Relaxed structures from a DFT study of amorphous Pt2Al3; melt-quenched

They can include metastable forms, forms that only their symmetry keeps from distorting, and reference structures, such as a clean host or a free molecule. Many lattices were held, and may come from another functional. Learned potentials proposed many of the starting structures, and made any amorphous part.

A cell of the glass (84 Al and 56 Pt atoms), relaxed in PBEsol with its volume free:
140
Lattice="12.9743 0 0 0 12.9743 0 0 0 12.9743" pbc="T T T"
Al 2.313 7.837 0.091
Al 5.157 8.303 0.107
Al 4.942 12.466 0.091
Al 3.41 3.716 0.18
Pt 8.061 0.037 0.301
Al 0.04 2.661 0.663
Pt 4.141 6.092 0.737
Pt 8.024 3.649 1.244
Al 7.636 8.384 1.241
Pt 4.181 1.58 1.305
Al 10.592 3.515 1.268
Pt 12.705 5.124 1.291
Al 10.693 6.717 1.271
Pt 1.228 9.684 1.289
Al 1.83 0.624 1.427
Pt 11.337 9.355 1.419
Al 12.552 11.694 1.386
Pt 5.528 10.612 1.644
Al 0.139 7.538 1.827
Al 9.63 11.259 1.828
Al 6.206 5.345 1.925
Al 9.002 1.414 2.077
Pt 11.621 1.238 2.237
Al 2.1 5.695 2.17
Pt 1.79 3.15 2.281
Al 3.468 9.244 2.316
Pt 8.419 6.374 2.355
Pt 5.631 7.88 2.597
Al 3.933 12.204 2.699
Al 6.898 12.524 2.69
Al 6.132 2.462 2.791
Pt 4.251 4.24 3.035
Pt 7.793 10.1 3.073
Al 9.826 8.495 3.197
Pt 1.53 11.742 3.189
Pt 10.639 5.089 3.312
Al 12.529 3.415 3.491
Al 12.811 9.757 3.544
Al 3.453 1.91 3.748
Al 8.557 3.713 3.659
Pt 11.398 11.812 3.7
Pt 1.581 7.833 3.874
Al 3.956 6.744 4.065
Al 0.23 0.627 4.168
Al 12.599 6.257 4.295
Al 5.461 9.759 4.289
Pt 8.022 1.267 4.385
Al 10.506 1.355 4.435
Al 9.06 11.826 4.536
Pt 5.216 0.405 4.575
Al 2.617 9.916 4.888
Al 2.74 4.221 5.038
Al 5.787 4.44 5
Al 8.38 6.105 4.968
Pt 10.513 7.288 5.341
Pt 6.245 7.365 5.279
Al 8.251 8.981 5.288
Al 2.611 12.671 5.267
Pt 1.634 2.024 5.582
Al 10.585 4.295 5.656
Pt 0.317 4.421 5.801
Pt 6.951 11.26 5.778
Al 12.849 8.578 5.947
Pt 10.652 10.055 5.86
Pt 0.49 11.103 5.897
Pt 7.959 3.744 6.101
Al 1.785 6.534 6.08
Al 4.585 11.344 6.339
Al 11.324 12.48 6.348
Pt 4.182 5.781 6.444
Al 6.643 1.396 6.49
Al 3.937 1.68 6.6
Pt 11.812 2.013 6.562
Al 9.314 1.582 6.993
Al 6.103 8.982 7.076
Al 6.77 5.904 7.225
Al 12.064 6.164 7.255
Al 0.852 0.294 7.366
Al 8.812 10.852 7.423
Pt 9.458 5.71 7.642
Al 9.917 8.282 7.594
Pt 5.526 3.377 7.676
Pt 2.699 3.797 7.709
Al 3.492 7.722 7.899
Al 1.833 10.384 7.901
Pt 3.282 12.61 8.015
Pt 0.937 7.833 8.066
Al 11.993 10.476 8.055
Al 0.351 3.363 8.166
Al 10.672 3.609 8.264
Pt 7.769 0.159 8.369
Pt 4.253 9.985 8.524
Al 6.457 11.152 8.68
Al 7.803 3.7 8.784
Pt 10.384 12.294 8.8
Pt 7.752 8.888 8.945
Al 5.462 0.918 8.981
Al 4.461 5.326 8.961
Al 1.556 5.571 9.129
Al 2.84 1.787 9.18
Al 11.92 1.253 9.343
Pt 12.066 5.151 9.592
Pt 7.276 6.073 9.59
Al 11.876 7.977 9.624
Pt 9.441 2.04 9.71
Pt 1.211 12.908 9.941
Al 9.376 7.146 9.987
Pt 4.966 7.564 10.005
Pt 0.486 9.938 10.015
Al 9.701 10.088 9.966
Al 5.389 3.3 10.343
Al 2.831 8.957 10.481
Al 3.661 11.923 10.484
Pt 2.855 3.858 10.712
Al 11.959 11.766 10.714
Al 9.91 4.438 10.815
Al 8.747 12.764 10.771
Al 5.532 9.896 10.856
Pt 0.992 7.243 10.969
Pt 6.285 12.354 10.964
Al 1.099 2.17 11.128
Pt 4.244 1.386 11.339
Al 3.27 6.194 11.328
Pt 7.461 4.005 11.446
Pt 11.567 2.681 11.57
Pt 7.357 8.201 11.727
Al 0.462 4.919 11.837
Al 5.922 5.934 11.842
Pt 11.053 6.594 11.757
Al 1.418 11.207 12.092
Al 8.976 2.259 12.236
Al 12.631 8.99 12.246
Pt 10.067 11.1 12.271
Al 9.788 8.649 12.387
Pt 0.164 0.347 12.541
Pt 3.624 10.216 12.546
Al 7.457 10.668 12.57
Al 8.557 5.975 12.729
Al 10.715 0.482 12.949
Al 6.33 2.031 12.893

A cell of the glass (84 Al and 56 Pt atoms), relaxed in PBEsol with its volume free:
140
Lattice="13.0163 0 0 0 13.0163 0 0 0 13.0163" pbc="T T T"
Pt 5.267 3.883 0.085
Al 7.204 5.496 0.126
Al 9.313 7.106 0.087
Al 2.787 3.8 0.165
Pt 4.335 11.535 0.232
Al 5.229 1.091 0.298
Al 0.889 5.656 0.282
Al 4.358 6.303 0.356
Pt 2.036 7.807 0.483
Al 2.219 10.235 0.496
Pt 10.095 12.568 0.542
Pt 1.767 1.523 1.05
Al 0.499 12.164 1.025
Pt 4.439 8.784 1.228
Al 12.678 7.966 1.289
Al 7.868 0.211 1.383
Al 11.828 1.492 1.457
Pt 9.387 2.251 1.485
Al 10.397 4.688 1.511
Al 6.812 7.991 1.458
Al 11.168 10.361 1.654
Pt 7.718 10.709 1.956
Pt 2.717 5.355 2.093
Al 0.78 3.579 2.246
Pt 7.195 3.919 2.188
Al 3.211 12.741 2.179
Pt 8.572 6.385 2.359
Al 9.195 8.784 2.545
Pt 0.566 10.025 2.541
Pt 5.711 12.889 2.493
Al 4.765 3.781 2.629
Pt 12.822 5.875 2.636
Al 5.47 10.336 2.858
Pt 11.938 12.416 2.965
Al 0.853 1.047 3.267
Pt 11.518 3.229 3.258
Al 2.881 9.456 3.26
Al 7.004 1.868 3.445
Al 4.678 7.465 3.377
Al 9.949 0.824 3.555
Al 10.763 6.74 3.583
Pt 2.673 2.939 3.796
Al 9.102 3.893 3.785
Pt 9.824 10.792 3.909
Al 6.683 5.62 3.977
Al 0.458 7.918 4.033
Pt 7.061 8.368 4.092
Al 7.646 12.195 4.203
Al 1.41 11.601 4.333
Al 4.452 1.262 4.411
Al 1.628 5.499 4.446
Pt 3.904 11.616 4.453
Pt 4.253 5.316 4.601
Al 12.073 10.116 4.774
Al 0.241 2.937 5.063
Pt 2.802 7.784 5.123
Al 12.062 0.237 5.32
Pt 8.878 6.046 5.258
Al 9.403 8.736 5.382
Al 11.2 4.767 5.525
Pt 1.825 0.894 5.588
Al 5.868 10.09 5.553
Pt 10.37 2.338 5.668
Pt 6.642 1.72 5.903
Pt 11.573 7.435 5.957
Al 5.545 3.958 6.218
Al 2.727 3.725 6.264
Al 6.923 7.301 6.419
Al 2.981 9.998 6.368
Al 9.757 11.311 6.384
Al 8.347 3.798 6.503
Pt 0.341 11.475 6.537
Al 4.931 12.67 6.536
Pt 0.496 4.818 6.608
Pt 7.263 11.988 6.642
Al 1.062 7.306 6.771
Al 4.036 6.462 6.875
Al 8.771 0.944 7.083
Pt 4.017 1.865 7.283
Pt 5.061 8.663 7.451
Pt 11.136 0.113 7.628
Al 0.388 1.426 7.576
Al 12.447 9.368 7.603
Al 9.397 6.546 7.679
Pt 9.887 9.152 7.804
Al 2.49 12.656 7.778
Al 7.53 9.979 7.97
Al 10.73 2.889 8.081
Al 12.108 6.041 8.212
Al 6.315 2.364 8.358
Pt 4.26 4.531 8.431
Pt 7.13 4.739 8.553
Pt 1.928 10.369 8.641
Al 1.869 5.453 8.735
Pt 4.696 11.378 8.801
Pt 7.442 7.654 8.89
Pt 13.001 3.407 9.041
Al 3.19 8.3 9.092
Al 12.869 11.799 9.057
Al 7.143 12.571 9.064
Al 9.943 11.36 9.239
Al 2.548 2.872 9.274
Pt 0.725 7.745 9.309
Al 4.33 0.741 9.52
Pt 10.282 5.008 9.462
Pt 9.448 0.966 9.661
Al 5.306 6.501 9.679
Pt 1.491 0.631 9.917
Al 11.937 1.265 9.905
Al 5.726 9.294 9.906
Pt 11.722 9.695 10.007
Al 8.43 3.163 10.085
Al 9.329 8.719 10.39
Al 5.414 3.801 10.62
Al 8.256 5.925 10.565
Al 11.572 7.077 10.614
Pt 7.71 10.626 10.699
Pt 6.542 1.379 10.806
Al 3.335 10.446 10.867
Pt 1.381 4.593 11.108
Al 2.277 6.847 11.202
Al 5.602 12.058 11.197
Al 11.907 4.224 11.264
Pt 0.977 11.262 11.421
Pt 4.359 8.069 11.496
Pt 3.622 2.084 11.562
Al 8.467 12.797 11.613
Al 0.508 8.843 11.72
Al 1.019 2.326 11.758
Pt 7.24 7.825 11.865
Al 11.454 11.268 11.888
Al 10.282 1.829 12.067
Pt 9.435 4.257 12.13
Pt 12.47 0.578 12.245
Al 2.595 12.938 12.223
Pt 11.009 8.834 12.613
Al 7.529 2.74 12.808
Pt 11.558 6.061 12.892
Al 6.26 10.029 12.851
Al 8.976 10.262 12.877

A cell of the glass (84 Al and 56 Pt atoms), relaxed in PBEsol with its volume free:
140
Lattice="12.9931 0 0 0 12.9931 0 0 0 12.9931" pbc="T T T"
Pt 7.989 7.319 0.131
Pt 4.202 6.792 0.191
Al 0.082 4.925 0.289
Al 6.866 2.977 0.522
Al 5.899 12.161 0.522
Al 4.035 2.119 0.701
Pt 6.441 9.732 0.695
Pt 7.891 0.645 0.757
Al 1.979 7.851 0.754
Al 9.756 2.682 0.963
Al 11.688 0.19 1.083
Pt 12.239 7.158 1.165
Al 6.158 5.844 1.316
Pt 2.479 10.33 1.261
Al 3.176 4.691 1.435
Al 10.075 8.506 1.374
Al 10.489 5.246 1.465
Al 8.329 11.199 1.53
Pt 3.798 12.92 1.627
Al 12.846 9.541 1.794
Al 0.704 2.55 1.936
Pt 0.976 12.915 1.922
Pt 8.188 4.551 2.112
Al 4.906 8.338 2.099
Pt 5.289 3.577 2.342
Pt 10.702 11.003 2.307
Al 7.578 8.041 2.379
Al 6.089 1.12 2.496
Al 9.437 0.361 2.702
Pt 11.363 1.991 2.857
Pt 3.332 6.596 2.917
Al 4.583 10.939 2.885
Pt 12.466 4.662 2.991
Al 0.927 6.601 3.091
Al 2.367 8.904 3.291
Pt 6.915 10.231 3.413
Al 3.622 2.19 3.734
Pt 0.715 10.8 3.708
Pt 6.09 6.611 3.801
Al 11.4 7.058 3.761
Pt 9.487 8.645 3.803
Al 9.355 3.251 3.93
Al 2.487 12.609 3.935
Al 12.026 12.721 4
Al 8.656 6.106 4.077
Pt 1.018 1.603 4.325
Pt 4.911 0.044 4.436
Al 1.509 4.09 4.385
Al 6.485 4.135 4.472
Al 8.986 11.151 4.515
Pt 3.937 4.618 4.636
Pt 4.502 8.948 4.571
Al 11.507 9.825 4.614
Pt 9.797 0.794 5.135
Pt 0.555 8.232 5.079
Al 7.155 0.938 5.236
Pt 10.691 4.952 5.223
Al 7.415 8.485 5.218
Al 11.823 2.565 5.339
Al 2.873 6.928 5.476
Al 2.428 10.306 5.494
Al 5.834 10.99 5.548
Al 0.007 5.896 5.866
Pt 4.997 2.45 6.109
Pt 8.017 3.173 6.124
Al 2.436 2.282 6.301
Pt 7.133 6.028 6.371
Pt 0.05 10.903 6.366
Al 9.622 6.763 6.488
Al 0.514 0.379 6.639
Pt 9.525 9.279 6.562
Al 5.347 7.863 6.667
Pt 8.127 12.055 6.742
Al 10.833 12.098 6.758
Pt 2.053 4.725 6.872
Al 4.266 12.886 6.934
Al 4.848 4.982 6.984
Al 11.95 8.325 6.976
Al 10.211 3.815 7.383
Pt 3.936 10.181 7.409
Al 1.656 8.587 7.514
Al 9.048 1.156 7.623
Pt 6.715 9.852 7.59
Pt 11.485 1.562 7.729
Al 6.531 1.786 7.932
Al 12.975 3.727 7.926
Pt 3.529 7.001 7.945
Pt 11.538 5.884 8.011
Al 7.726 7.746 8.096
Al 1.674 11.358 8.136
Pt 2.444 0.794 8.399
Al 3.975 2.824 8.44
Pt 11.299 10.315 8.452
Al 7.012 5.259 8.81
Al 8.89 10.32 8.842
Pt 8.378 3.166 8.972
Al 10.315 7.804 9.04
Al 6.803 12.015 8.997
Al 1.584 6.161 9.157
Pt 12.936 8.176 9.356
Al 0.281 1.225 9.481
Al 5.182 9.046 9.472
Al 3.89 11.588 9.524
Al 10.602 12.535 9.5
Pt 4.587 4.93 9.63
Pt 5.11 0.797 9.69
Pt 1.675 3.561 9.752
Al 9.738 5.133 9.78
Al 10.561 2.377 10.091
Al 12.459 5.212 10.341
Pt 8.186 7.014 10.374
Al 12.495 10.778 10.431
Al 6.188 3.076 10.506
Pt 3.583 7.589 10.635
Al 1.846 9.358 10.609
Pt 1.661 12.016 10.625
Pt 8.533 11.584 10.934
Al 3.43 2.17 10.985
Pt 10.204 9.199 11.037
Pt 5.645 11.053 11.231
Al 6.981 0.516 11.319
Al 5.873 6.499 11.256
Al 2.771 5.234 11.504
Al 7.615 9.276 11.519
Pt 12.148 0.149 11.554
Pt 8.465 2.6 11.645
Al 12.752 2.691 11.683
Pt 0.936 6.878 11.665
Al 9.739 0.5 11.963
Pt 10.826 4.285 11.986
Al 10.353 6.879 12.106
Al 12.383 8.747 12.178
Al 3.483 11.892 12.339
Pt 4.88 4.123 12.411
Al 8.349 5.004 12.394
Al 4.203 9.269 12.481
Al 1.534 0.778 12.684
Al 10.658 11 12.692
Pt 1.919 3.236 12.814
Al 0.622 11.256 12.852
